Relaxed structures from a DFT study of interstitial Se inside the layer in free-standing monolayer 2H-WSe2

They can include metastable forms and reference structures, such as a clean host or a free molecule. Learned potentials proposed many of the starting structures, and made any amorphous part.

A slab (Se73W36), relaxed in r2SCAN+rVV10:
109
Lattice="19.7951 0 0 -9.8975 17.143 0 0 0 19" pbc="T T F"
Se 0.004 1.92 6.758
Se 3.3 1.905 6.777
Se 6.599 1.905 6.775
Se 9.897 1.905 6.775
Se 13.196 1.905 6.776
Se 16.492 1.92 6.758
Se -1.65 4.762 6.78
Se 1.651 4.767 6.775
Se 4.949 4.762 6.775
Se 8.248 4.762 6.776
Se 11.547 4.763 6.775
Se 14.845 4.767 6.774
Se -3.298 7.62 6.778
Se 0 7.62 6.778
Se 3.298 7.619 6.778
Se 6.598 7.618 6.775
Se 9.898 7.618 6.775
Se 13.198 7.62 6.778
Se -4.947 10.476 6.778
Se -1.649 10.476 6.78
Se 1.648 10.476 6.777
Se 4.945 10.472 6.774
Se 8.248 10.475 6.777
Se 11.551 10.473 6.775
Se -6.597 13.333 6.78
Se -3.298 13.332 6.777
Se -0.001 13.332 6.777
Se 3.298 13.333 6.78
Se 6.588 13.323 6.758
Se 9.909 13.322 6.758
Se -8.232 16.186 6.758
Se -4.944 16.189 6.774
Se -1.65 16.189 6.777
Se 1.645 16.189 6.774
Se 4.934 16.187 6.758
Se 8.248 16.191 6.809
W 0.049 0.028 8.426
W 6.599 0.001 8.441
W 9.897 0.001 8.441
W 16.447 0.028 8.424
W 18.145 2.847 8.437
W 1.644 2.862 8.438
W 4.951 2.858 8.44
W 8.248 2.856 8.44
W 11.546 2.858 8.439
W 14.852 2.862 8.437
W 0.003 5.715 8.442
W 3.3 5.714 8.441
W 6.598 5.714 8.441
W 9.898 5.715 8.441
W 13.196 5.714 8.441
W 16.493 5.716 8.442
W -4.947 8.572 8.443
W -1.649 8.57 8.444
W 1.649 8.572 8.443
W 4.95 8.571 8.441
W 8.248 8.569 8.44
W 11.546 8.571 8.441
W -6.598 11.425 8.442
W -3.3 11.429 8.444
W 0.001 11.429 8.444
W 3.3 11.425 8.442
W 6.591 11.431 8.437
W 9.905 11.43 8.438
W 8.248 14.23 8.426
W -4.946 14.287 8.442
W -1.649 14.284 8.443
W 1.647 14.288 8.442
W 4.957 14.291 8.437
W 11.539 14.29 8.437
W -6.596 17.136 8.438
W 3.298 17.136 8.437
Se 8.248 16.191 10.003
Se 0.004 1.907 10.11
Se 3.299 1.904 10.101
Se 6.598 1.905 10.106
Se 9.898 1.905 10.106
Se 13.198 1.904 10.1
Se 16.491 1.907 10.109
Se -1.65 4.756 10.102
Se 1.651 4.763 10.107
Se 4.95 4.761 10.106
Se 8.248 4.762 10.105
Se 11.547 4.761 10.106
Se 14.845 4.763 10.106
Se -3.299 7.618 10.109
Se 0 7.618 10.109
Se 3.3 7.619 10.106
Se 6.599 7.619 10.106
Se 9.897 7.619 10.106
Se 13.196 7.619 10.106
Se -4.949 10.476 10.109
Se -1.649 10.476 10.108
Se 1.651 10.477 10.109
Se 4.949 10.475 10.107
Se 8.248 10.477 10.101
Se 11.547 10.474 10.107
Se -6.602 13.336 10.102
Se -3.3 13.334 10.109
Se 0.001 13.334 10.109
Se 3.304 13.336 10.102
Se 6.599 13.329 10.109
Se 9.897 13.329 10.109
Se -8.244 16.193 10.109
Se -4.947 16.191 10.106
Se -1.649 16.191 10.106
Se 1.648 16.191 10.106
Se 4.945 16.193 10.108
Se 8.247 16.188 12.242

A slab (Se73W36), relaxed in HSE06:
109
Lattice="19.7233 0 0 -9.8616 17.0809 0 0 0 19" pbc="T T F"
Se 0.004 1.911 6.756
Se 3.287 1.898 6.772
Se 6.575 1.898 6.769
Se 9.861 1.898 6.769
Se 13.149 1.898 6.771
Se 16.432 1.91 6.755
Se -1.643 4.744 6.774
Se 1.645 4.749 6.769
Se 4.931 4.745 6.769
Se 8.218 4.744 6.77
Se 11.505 4.745 6.768
Se 14.792 4.749 6.768
Se -3.286 7.592 6.771
Se 0 7.592 6.771
Se 3.287 7.592 6.771
Se 6.575 7.591 6.769
Se 9.862 7.591 6.769
Se 13.15 7.592 6.771
Se -4.93 10.438 6.772
Se -1.643 10.438 6.773
Se 1.643 10.438 6.771
Se 4.928 10.435 6.767
Se 8.219 10.438 6.771
Se 11.509 10.435 6.769
Se -6.574 13.285 6.775
Se -3.286 13.284 6.771
Se -0.001 13.284 6.771
Se 3.287 13.285 6.774
Se 6.566 13.275 6.755
Se 9.871 13.275 6.756
Se -8.204 16.128 6.756
Se -4.926 16.13 6.768
Se -1.643 16.13 6.771
Se 1.639 16.13 6.768
Se 4.917 16.129 6.755
Se 8.218 16.132 6.805
W 0.044 0.025 8.421
W 6.575 0.001 8.431
W 9.861 0 8.431
W 16.392 0.025 8.421
W 4.933 2.847 8.43
W 8.218 2.846 8.431
W 11.504 2.848 8.43
W 18.079 2.838 8.43
W 1.638 2.852 8.43
W 14.797 2.852 8.428
W -3.29 5.695 8.432
W 0.003 5.695 8.432
W 3.288 5.693 8.432
W 6.574 5.694 8.431
W 9.862 5.694 8.431
W 13.148 5.693 8.431
W -4.929 8.541 8.433
W -1.643 8.539 8.434
W 1.643 8.541 8.433
W 4.932 8.54 8.431
W 8.218 8.538 8.43
W 11.505 8.54 8.432
W -6.574 11.384 8.433
W -3.288 11.387 8.434
W 0.001 11.387 8.434
W 3.288 11.384 8.432
W 6.568 11.389 8.428
W 9.869 11.389 8.43
W -4.928 14.236 8.432
W -1.644 14.232 8.433
W 1.641 14.235 8.432
W 4.938 14.238 8.429
W 8.218 14.183 8.422
W 11.498 14.238 8.43
W -6.572 17.074 8.429
W 3.285 17.074 8.429
Se 8.218 16.132 10.002
Se 0.004 1.901 10.099
Se 3.287 1.897 10.089
Se 6.575 1.898 10.093
Se 9.862 1.898 10.093
Se 13.15 1.897 10.088
Se 16.431 1.902 10.098
Se -1.643 4.74 10.09
Se 1.645 4.746 10.095
Se 4.932 4.744 10.093
Se 8.218 4.744 10.092
Se 11.505 4.744 10.093
Se 14.791 4.746 10.094
Se -3.287 7.591 10.096
Se 0.001 7.591 10.096
Se 3.288 7.591 10.093
Se 6.575 7.591 10.093
Se 9.861 7.591 10.093
Se 13.149 7.591 10.093
Se -4.931 10.438 10.096
Se -1.643 10.438 10.095
Se 1.645 10.438 10.095
Se 4.931 10.436 10.094
Se 8.218 10.439 10.088
Se 11.506 10.436 10.095
Se -6.578 13.287 10.09
Se -3.288 13.285 10.096
Se 0.001 13.285 10.096
Se 3.291 13.287 10.089
Se 6.573 13.279 10.097
Se 9.862 13.279 10.099
Se -8.212 16.134 10.098
Se -4.928 16.132 10.094
Se -1.643 16.132 10.093
Se 1.642 16.132 10.094
Se 4.925 16.133 10.098
Se 8.216 16.131 12.245

A slab (Se73W36), relaxed in HSE06:
109
Lattice="19.7233 0 0 -9.8616 17.0809 0 0 0 19" pbc="T T F"
Se -7.828 15.907 7.439
Se -1.651 4.98 7.749
Se 4.722 16.021 7.749
Se 6.586 1.903 7.834
Se 9.872 1.899 7.838
Se 13.173 1.884 7.845
Se 0.01 2.135 7.835
Se 4.935 4.741 7.846
Se 8.229 4.742 7.839
Se 11.52 4.736 7.842
Se 14.817 4.73 7.845
Se 1.661 4.853 7.811
Se 3.303 7.616 7.833
Se 6.588 7.584 7.836
Se 9.869 7.584 7.839
Se 13.153 7.582 7.838
Se -3.299 7.652 7.831
Se 0.018 7.671 7.831
Se -4.912 10.428 7.825
Se 1.634 10.444 7.823
Se 4.918 10.413 7.833
Se 8.224 10.437 7.846
Se 11.506 10.426 7.834
Se -1.638 10.453 7.828
Se -6.491 13.211 7.843
Se 3.228 13.23 7.832
Se 6.49 13.216 7.811
Se -3.244 13.26 7.82
Se -0.01 13.273 7.828
Se 8.017 16.005 7.835
Se -4.825 16.096 7.843
Se -1.625 16.12 7.825
Se 1.585 16.112 7.831
Se 16.559 1.827 7.924
Se 3.27 1.866 7.878
Se 9.881 13.317 7.878
W 6.636 0.003 9.5
W 18.443 0.739 9.502
W 4.945 2.834 9.5
W 8.23 2.846 9.5
W 11.523 2.834 9.5
W 14.83 2.825 9.5
W 1.68 3.016 9.501
W -1.596 3.259 9.501
W 3.294 5.735 9.5
W 6.585 5.691 9.5
W 9.873 5.687 9.5
W 13.169 5.684 9.5
W -3.286 5.774 9.5
W 0.004 5.8 9.5
W 4.943 8.534 9.5
W 8.226 8.533 9.5
W 11.512 8.531 9.5
W -4.935 8.558 9.5
W -1.642 8.581 9.5
W 1.661 8.578 9.5
W 13.177 11.333 9.5
W -3.273 11.383 9.5
W -0.001 11.388 9.5
W 3.264 11.353 9.5
W 6.542 11.362 9.501
W 9.88 11.382 9.5
W 8.091 14.118 9.501
W -8.069 14.241 9.5
W -4.852 14.189 9.5
W -1.633 14.223 9.5
W 1.61 14.212 9.5
W 4.841 14.178 9.5
Se -8.974 16.569 9.5
W 6.24 16.834 9.501
W -6.506 16.947 9.5
W 3.217 17.039 9.5
W -0.017 17.076 9.5
Se 16.559 1.827 11.077
Se 3.27 1.865 11.122
Se 9.882 13.316 11.122
Se 6.586 1.903 11.166
Se 9.872 1.899 11.162
Se 13.173 1.884 11.155
Se 0.01 2.135 11.168
Se 4.935 4.74 11.154
Se 8.229 4.742 11.161
Se 11.52 4.736 11.157
Se 14.816 4.73 11.155
Se 1.661 4.854 11.19
Se 3.303 7.616 11.168
Se 6.588 7.584 11.164
Se 9.869 7.584 11.161
Se 13.153 7.582 11.162
Se -3.299 7.652 11.169
Se 0.018 7.671 11.169
Se -4.912 10.428 11.175
Se 1.634 10.444 11.177
Se 4.918 10.413 11.168
Se 8.224 10.437 11.154
Se 11.507 10.426 11.166
Se -1.638 10.453 11.171
Se -6.49 13.211 11.157
Se 3.227 13.23 11.169
Se 6.489 13.216 11.19
Se -3.244 13.26 11.18
Se -0.01 13.273 11.172
Se 8.017 16.004 11.168
Se -4.824 16.096 11.157
Se -1.625 16.12 11.175
Se 1.585 16.112 11.17
Se -1.652 4.98 11.252
Se 4.722 16.021 11.252
Se -7.827 15.906 11.561

A slab (Se73W36, charge -1, net moment 3 μB), relaxed in HSE06:
109
Lattice="19.7233 0 0 -9.8616 17.0809 0 0 0 19" pbc="T T F"
Se -7.753 15.864 7.434
Se 6.577 1.903 7.833
Se 9.866 1.903 7.84
Se 13.163 1.891 7.844
Se 0.008 2.15 7.806
Se 4.925 4.74 7.847
Se 8.219 4.745 7.842
Se 11.511 4.741 7.843
Se 14.806 4.736 7.844
Se 1.653 4.882 7.784
Se -1.657 4.95 7.764
Se -3.299 7.64 7.831
Se 3.298 7.62 7.835
Se 6.581 7.588 7.837
Se 9.862 7.59 7.842
Se 13.147 7.586 7.84
Se 0.009 7.667 7.832
Se -4.904 10.417 7.83
Se -1.632 10.446 7.829
Se 1.635 10.443 7.826
Se 4.912 10.414 7.835
Se 8.219 10.446 7.847
Se 11.502 10.433 7.833
Se -6.46 13.19 7.84
Se -3.224 13.249 7.818
Se 3.227 13.24 7.832
Se 6.46 13.208 7.784
Se -0.001 13.271 7.829
Se 4.746 16.041 7.764
Se 8.003 15.999 7.806
Se -4.792 16.081 7.84
Se -1.612 16.12 7.83
Se 1.596 16.118 7.831
Se 3.242 1.848 7.91
Se 16.531 1.843 7.934
Se 9.882 13.349 7.911
W 6.648 0.005 9.501
W 18.578 0.661 9.5
W 4.942 2.834 9.501
W 8.22 2.846 9.501
W 11.514 2.84 9.501
W 14.808 2.837 9.501
W 1.665 3.09 9.501
W -1.596 3.209 9.501
W 3.284 5.739 9.501
W 6.574 5.695 9.501
W 9.866 5.691 9.501
W 13.159 5.689 9.501
W -3.295 5.767 9.501
W 0 5.798 9.501
W -4.932 8.547 9.501
W 4.937 8.537 9.501
W 8.217 8.541 9.501
W 11.507 8.539 9.501
W -1.645 8.576 9.501
W 1.654 8.576 9.501
W 13.181 11.321 9.501
W -3.262 11.376 9.501
W 0.002 11.386 9.501
W 3.261 11.36 9.501
W 6.533 11.368 9.501
W 9.878 11.384 9.501
W 8.017 14.094 9.501
W -8.013 14.241 9.501
W -4.824 14.172 9.501
W -1.622 14.218 9.501
W 1.612 14.218 9.501
W 4.84 14.182 9.501
Se -8.95 16.553 9.498
W -6.479 16.9 9.501
W 6.284 16.858 9.501
W -0.007 17.079 9.501
W 3.22 17.051 9.501
Se 3.242 1.849 11.092
Se 16.53 1.844 11.068
Se 9.882 13.349 11.091
Se 6.577 1.903 11.169
Se 9.866 1.903 11.162
Se 13.163 1.891 11.158
Se 0.008 2.149 11.195
Se 4.925 4.74 11.155
Se 8.219 4.745 11.16
Se 11.512 4.741 11.159
Se 14.806 4.736 11.158
Se 1.653 4.882 11.218
Se -1.657 4.95 11.238
Se -3.299 7.64 11.171
Se 3.298 7.62 11.167
Se 6.581 7.588 11.165
Se 9.862 7.59 11.16
Se 13.146 7.585 11.162
Se 0.009 7.666 11.17
Se -4.904 10.417 11.172
Se -1.632 10.446 11.173
Se 1.635 10.443 11.177
Se 4.912 10.414 11.167
Se 8.219 10.446 11.155
Se 11.502 10.433 11.169
Se -6.461 13.19 11.162
Se -3.224 13.249 11.185
Se 3.227 13.24 11.17
Se 6.46 13.208 11.218
Se -0.001 13.271 11.173
Se 4.746 16.041 11.238
Se 8.004 16 11.195
Se -4.792 16.081 11.162
Se -1.612 16.12 11.172
Se 1.596 16.118 11.171
Se -7.755 15.865 11.566

A slab (Se73W36, charge -1, net moment 1 μB), relaxed in HSE06:
109
Lattice="19.7233 0 0 -9.8616 17.0809 0 0 0 19" pbc="T T F"
Se -7.807 15.894 7.44
Se -1.645 4.984 7.749
Se 4.723 16.013 7.75
Se 6.579 1.907 7.834
Se 9.874 1.9 7.841
Se 0.024 2.141 7.849
Se 4.928 4.746 7.846
Se 8.227 4.743 7.843
Se 11.527 4.732 7.844
Se 1.662 4.887 7.78
Se 3.299 7.625 7.834
Se 6.584 7.585 7.837
Se 9.868 7.584 7.843
Se 13.152 7.579 7.841
Se -3.298 7.656 7.828
Se 0.012 7.678 7.836
Se -4.914 10.425 7.829
Se 1.627 10.448 7.822
Se 4.907 10.411 7.834
Se 8.215 10.439 7.846
Se 11.499 10.428 7.834
Se -1.641 10.456 7.828
Se -6.479 13.202 7.84
Se 3.218 13.231 7.836
Se 6.46 13.197 7.78
Se -3.241 13.258 7.819
Se -0.014 13.273 7.828
Se -4.812 16.089 7.84
Se -1.624 16.123 7.829
Se 1.582 16.109 7.828
Se 16.576 1.817 7.927
Se 3.257 1.853 7.904
Se 13.182 1.874 7.851
Se 14.829 4.728 7.851
Se 9.885 13.333 7.904
Se 8.02 15.989 7.85
W 6.635 0.007 9.501
W 18.461 0.729 9.5
W 4.944 2.842 9.501
W 8.227 2.844 9.501
W 11.527 2.831 9.501
W 14.844 2.817 9.501
W 1.683 3.098 9.501
W -1.598 3.263 9.5
W 3.284 5.748 9.501
W 6.58 5.694 9.501
W 9.877 5.684 9.501
W 13.173 5.682 9.501
W -3.267 5.788 9.501
W 0.014 5.803 9.501
W 4.938 8.536 9.501
W 8.22 8.535 9.501
W 11.511 8.533 9.501
W -4.934 8.554 9.501
W -1.65 8.59 9.501
W 1.657 8.587 9.501
W 13.173 11.33 9.501
W -3.272 11.384 9.501
W -0.006 11.39 9.501
W 3.254 11.352 9.501
W 6.525 11.362 9.501
W 9.872 11.377 9.501
W 8.02 14.073 9.501
W -8.035 14.244 9.502
W -4.843 14.183 9.502
W -1.634 14.222 9.501
W 1.598 14.214 9.501
W 4.843 14.167 9.501
Se -8.964 16.563 9.497
W 6.237 16.833 9.5
W -6.491 16.916 9.502
W 3.216 17.015 9.501
W -0.014 17.076 9.501
Se 16.576 1.817 11.074
Se 3.257 1.854 11.098
Se 9.884 13.332 11.099
Se 6.58 1.908 11.168
Se 9.874 1.9 11.161
Se 13.182 1.874 11.151
Se 0.025 2.14 11.151
Se 4.928 4.747 11.156
Se 8.227 4.743 11.159
Se 11.527 4.732 11.157
Se 14.829 4.727 11.151
Se 1.662 4.887 11.222
Se 3.299 7.625 11.168
Se 6.584 7.585 11.165
Se 9.868 7.584 11.159
Se 13.153 7.579 11.161
Se -3.298 7.656 11.174
Se 0.012 7.678 11.166
Se -4.913 10.425 11.173
Se 1.627 10.448 11.18
Se 4.907 10.411 11.168
Se 8.215 10.439 11.156
Se 11.499 10.428 11.168
Se -1.641 10.456 11.174
Se -6.478 13.202 11.163
Se 3.219 13.231 11.166
Se 6.46 13.197 11.222
Se -3.24 13.257 11.183
Se -0.014 13.273 11.174
Se 8.021 15.989 11.15
Se -4.811 16.089 11.163
Se -1.624 16.123 11.173
Se 1.582 16.109 11.174
Se -1.645 4.984 11.252
Se 4.723 16.013 11.252
Se -7.812 15.897 11.56

A slab (Se73W36, charge -1, net moment 1 μB), relaxed in HSE06:
109
Lattice="19.7233 0 0 -9.8616 17.0809 0 0 0 19" pbc="T T F"
Se -7.813 15.9 7.442
Se -1.649 4.989 7.749
Se 4.717 16.017 7.749
Se 6.575 1.912 7.834
Se 9.869 1.905 7.84
Se 8.223 4.748 7.842
Se 11.523 4.737 7.844
Se 4.924 4.752 7.846
Se 1.658 4.892 7.779
Se 3.295 7.63 7.833
Se 6.58 7.59 7.837
Se 9.863 7.589 7.842
Se 13.148 7.584 7.84
Se -3.303 7.661 7.828
Se 0.008 7.682 7.836
Se -4.918 10.43 7.829
Se 4.903 10.415 7.833
Se 8.211 10.444 7.846
Se 11.495 10.434 7.834
Se -1.645 10.461 7.827
Se 1.623 10.452 7.821
Se -6.482 13.207 7.838
Se 3.213 13.236 7.836
Se 6.454 13.201 7.779
Se -3.244 13.262 7.818
Se -0.019 13.277 7.827
Se -4.816 16.094 7.839
Se -1.629 16.127 7.829
Se 1.577 16.113 7.828
Se 16.572 1.821 7.928
Se 3.252 1.859 7.904
Se 13.177 1.878 7.851
Se 0.02 2.145 7.851
Se 14.825 4.733 7.851
Se 9.879 13.339 7.904
Se 8.014 15.994 7.85
W 6.631 0.012 9.501
W 9.843 0 9.501
W 18.455 0.734 9.501
W 4.94 2.847 9.5
W 8.222 2.849 9.501
W 11.522 2.836 9.501
W 14.839 2.821 9.501
W 1.679 3.104 9.5
W -1.603 3.268 9.501
W 6.576 5.699 9.501
W 9.872 5.689 9.501
W 13.169 5.687 9.501
W -3.27 5.793 9.501
W 0.01 5.808 9.5
W 3.28 5.753 9.5
W 4.933 8.541 9.5
W 8.216 8.54 9.5
W 11.507 8.539 9.501
W -4.938 8.559 9.5
W -1.655 8.595 9.5
W 1.653 8.591 9.5
W 13.168 11.336 9.5
W -3.276 11.389 9.5
W -0.01 11.395 9.5
W 3.249 11.357 9.5
W 6.521 11.367 9.5
W 9.868 11.383 9.5
W 8.013 14.078 9.5
W -8.037 14.248 9.5
W -4.847 14.187 9.5
W -1.638 14.226 9.5
W 1.592 14.219 9.501
W 4.838 14.171 9.501
Se -8.969 16.566 9.501
W 6.231 16.838 9.501
W -6.496 16.921 9.5
W 3.21 17.019 9.501
Se 16.572 1.821 11.074
Se 3.252 1.859 11.097
Se 9.879 13.339 11.097
Se 6.575 1.912 11.167
Se 9.869 1.905 11.161
Se 13.177 1.878 11.151
Se 0.02 2.145 11.15
Se 8.223 4.748 11.159
Se 11.523 4.737 11.157
Se 14.825 4.733 11.15
Se 4.924 4.752 11.155
Se 1.658 4.892 11.222
Se 3.295 7.63 11.168
Se 6.58 7.59 11.164
Se 9.863 7.589 11.159
Se 13.148 7.584 11.161
Se -3.303 7.661 11.173
Se 0.008 7.682 11.165
Se -4.918 10.43 11.172
Se 4.903 10.415 11.168
Se 8.211 10.444 11.155
Se 11.495 10.434 11.167
Se -1.645 10.461 11.174
Se 1.623 10.452 11.18
Se -6.482 13.207 11.162
Se 3.213 13.235 11.165
Se 6.455 13.201 11.222
Se -3.245 13.262 11.183
Se -0.019 13.277 11.174
Se 8.014 15.994 11.151
Se -4.816 16.094 11.162
Se -1.629 16.127 11.172
Se 1.577 16.113 11.174
Se -1.649 4.989 11.252
Se 4.717 16.017 11.252
Se -7.814 15.901 11.558

A slab (Se73W36, charge -2), relaxed in HSE06:
109
Lattice="19.7233 0 0 -9.8616 17.0809 0 0 0 19" pbc="T T F"
Se 6.539 1.894 7.224
Se 9.845 1.895 7.205
Se 8.184 4.757 7.223
Se 11.489 4.757 7.202
Se 9.84 7.618 7.228
Se 13.162 7.608 7.207
Se -4.883 10.425 7.22
Se 11.528 10.451 7.24
Se -3.229 13.248 7.218
Se -4.878 16.09 7.226
Se -1.609 16.1 7.201
Se 13.138 1.886 7.276
Se -1.625 4.698 7.343
Se 4.891 4.727 7.287
Se 14.8 4.769 7.255
Se 0.041 7.543 7.314
Se -3.242 7.567 7.258
Se 3.302 7.574 7.319
Se 6.559 7.609 7.28
Se -1.577 10.407 7.253
Se 1.712 10.429 7.306
Se 8.209 10.494 7.339
Se -6.547 13.272 7.298
Se 0.074 13.257 7.259
Se -8.152 16.059 7.303
Se 1.667 16.104 7.255
Se 3.219 1.854 7.357
Se 1.623 4.667 7.359
Se 4.98 10.479 7.357
Se 3.399 13.314 7.395
Se 9.881 13.33 7.423
Se -0.093 1.789 7.547
Se 16.395 1.883 7.471
Se 6.673 13.39 7.501
Se 4.998 16.158 7.469
Se 8.241 16.269 7.966
W 4.931 2.821 8.936
W 8.201 2.841 8.867
W 11.462 2.868 8.876
W 6.562 5.689 8.917
W 9.85 5.703 8.869
W 13.122 5.727 8.871
W -4.906 8.537 8.883
W -1.615 8.53 8.931
W 8.223 8.538 8.934
W 11.52 8.536 8.877
W -6.511 11.339 8.907
W -3.235 11.361 8.891
W 0.041 11.37 8.933
W -4.835 14.198 8.903
W -1.599 14.208 8.884
W -3.231 17.058 8.869
W -0.006 17.071 8.873
W 14.706 2.941 8.969
W -3.28 5.709 8.953
W 0.009 5.673 9.009
W 3.282 5.671 8.981
W 1.667 8.534 8.971
W 4.948 8.541 8.977
W 9.94 11.343 8.97
W 3.316 11.378 9.009
W -8.106 14.217 9.049
W 1.654 14.236 8.958
W -6.473 16.951 8.96
W 3.209 17.068 8.976
W 1.595 2.827 9.074
W 17.951 2.922 9.117
W 6.595 11.416 9.059
W 4.963 14.276 9.142
W 8.353 14.129 9.245
W -9.41 16.987 9.233
W 16.16 0.173 9.333
Se 6.602 1.871 10.548
Se 9.83 1.902 10.527
Se 8.225 4.732 10.538
Se 11.478 4.766 10.529
Se 9.885 7.575 10.549
Se 13.155 7.602 10.536
Se -1.615 16.113 10.539
Se 3.338 1.835 10.626
Se 13.034 1.947 10.589
Se 4.951 4.714 10.601
Se 14.716 4.856 10.592
Se -3.288 7.616 10.581
Se 0.01 7.602 10.626
Se 3.303 7.577 10.633
Se 6.599 7.565 10.602
Se -4.87 10.407 10.558
Se -1.616 10.428 10.58
Se 1.647 10.426 10.634
Se 8.273 10.396 10.636
Se 11.594 10.368 10.584
Se -6.421 13.199 10.601
Se -3.211 13.247 10.558
Se 0.004 13.271 10.586
Se -4.771 16.077 10.576
Se 1.549 16.138 10.603
Se -0.084 1.883 10.745
Se 1.655 4.739 10.692
Se -1.666 4.844 10.711
Se 4.944 10.413 10.676
Se 10.064 13.079 10.746
Se 3.248 13.267 10.683
Se 16.221 2.203 10.77
Se 6.599 13.267 10.811
Se -7.796 16.012 10.845
Se 4.629 16.147 10.806
Se 9.113 15.729 11.137
Se 7.247 16.813 11.799

A slab (Se73W36, charge +2), relaxed in rev-vdW-DF2:
109
Lattice="19.8263 0 0 -9.9132 17.1701 0 0 0 19" pbc="T T F"
Se -7.881 15.998 7.433
Se -1.665 4.991 7.711
Se 4.757 16.117 7.711
Se 6.62 1.912 7.802
Se 9.916 1.915 7.814
Se 13.231 1.902 7.817
Se 0.008 2.128 7.801
Se 4.966 4.765 7.824
Se 8.268 4.769 7.814
Se 11.572 4.765 7.816
Se 14.882 4.76 7.817
Se 1.662 4.879 7.786
Se 6.621 7.624 7.807
Se 9.917 7.624 7.813
Se 13.213 7.624 7.813
Se -3.324 7.684 7.808
Se 0.014 7.705 7.808
Se 3.322 7.651 7.811
Se -4.941 10.482 7.806
Se -1.648 10.505 7.806
Se 1.645 10.496 7.801
Se 4.948 10.467 7.81
Se 8.269 10.487 7.822
Se 11.567 10.481 7.8
Se -6.529 13.28 7.819
Se -3.265 13.332 7.795
Se -0.009 13.345 7.806
Se 3.246 13.305 7.808
Se 6.518 13.292 7.785
Se 8.073 16.1 7.8
Se -4.853 16.185 7.82
Se -1.636 16.208 7.807
Se 1.596 16.207 7.808
Se 16.631 1.845 7.9
Se 3.275 1.896 7.865
Se 9.909 13.387 7.864
W 6.663 0.018 9.499
W 9.896 0.003 9.498
W 18.522 0.752 9.499
W 4.979 2.845 9.5
W 8.262 2.863 9.498
W 11.575 2.855 9.497
W 14.888 2.85 9.496
W 1.683 3.037 9.499
W -1.609 3.292 9.498
W 6.619 5.726 9.498
W 9.92 5.719 9.497
W 13.228 5.718 9.496
W -3.31 5.788 9.497
W -0.002 5.813 9.498
W 3.312 5.753 9.499
W -1.657 8.617 9.497
W 1.67 8.616 9.497
W 4.975 8.575 9.498
W 8.264 8.575 9.497
W 11.565 8.584 9.497
W 14.859 8.597 9.497
W -3.293 11.446 9.498
W 0.001 11.446 9.497
W 3.286 11.416 9.497
W 6.587 11.425 9.497
W 9.938 11.436 9.498
W 13.229 11.39 9.498
W 8.125 14.195 9.498
W -8.113 14.318 9.499
W -4.884 14.267 9.499
W -1.646 14.298 9.498
W 1.621 14.296 9.497
W 4.877 14.265 9.497
Se -9.042 16.666 9.5
W 6.257 16.917 9.497
W -6.545 17.037 9.5
W 3.245 17.143 9.497
Se 16.63 1.845 11.095
Se 3.275 1.897 11.135
Se 9.908 13.386 11.133
Se 6.621 1.913 11.196
Se 9.917 1.915 11.182
Se 13.232 1.902 11.176
Se 0.006 2.13 11.197
Se 4.966 4.766 11.174
Se 8.269 4.77 11.182
Se 11.573 4.765 11.178
Se 14.882 4.76 11.175
Se 1.661 4.88 11.211
Se 6.622 7.624 11.189
Se 9.917 7.624 11.181
Se 13.213 7.624 11.181
Se -3.324 7.683 11.186
Se 0.013 7.706 11.186
Se 3.322 7.652 11.185
Se -4.941 10.481 11.189
Se -1.648 10.504 11.189
Se 1.645 10.497 11.194
Se 4.948 10.467 11.184
Se 8.269 10.487 11.172
Se 11.567 10.48 11.194
Se -6.529 13.279 11.179
Se -3.264 13.33 11.202
Se -0.008 13.344 11.189
Se 3.246 13.305 11.186
Se 6.517 13.292 11.209
Se 8.071 16.1 11.197
Se -4.852 16.184 11.18
Se -1.635 16.208 11.19
Se 1.597 16.207 11.187
Se -1.666 4.991 11.283
Se 4.757 16.117 11.283
Se -7.881 15.996 11.567
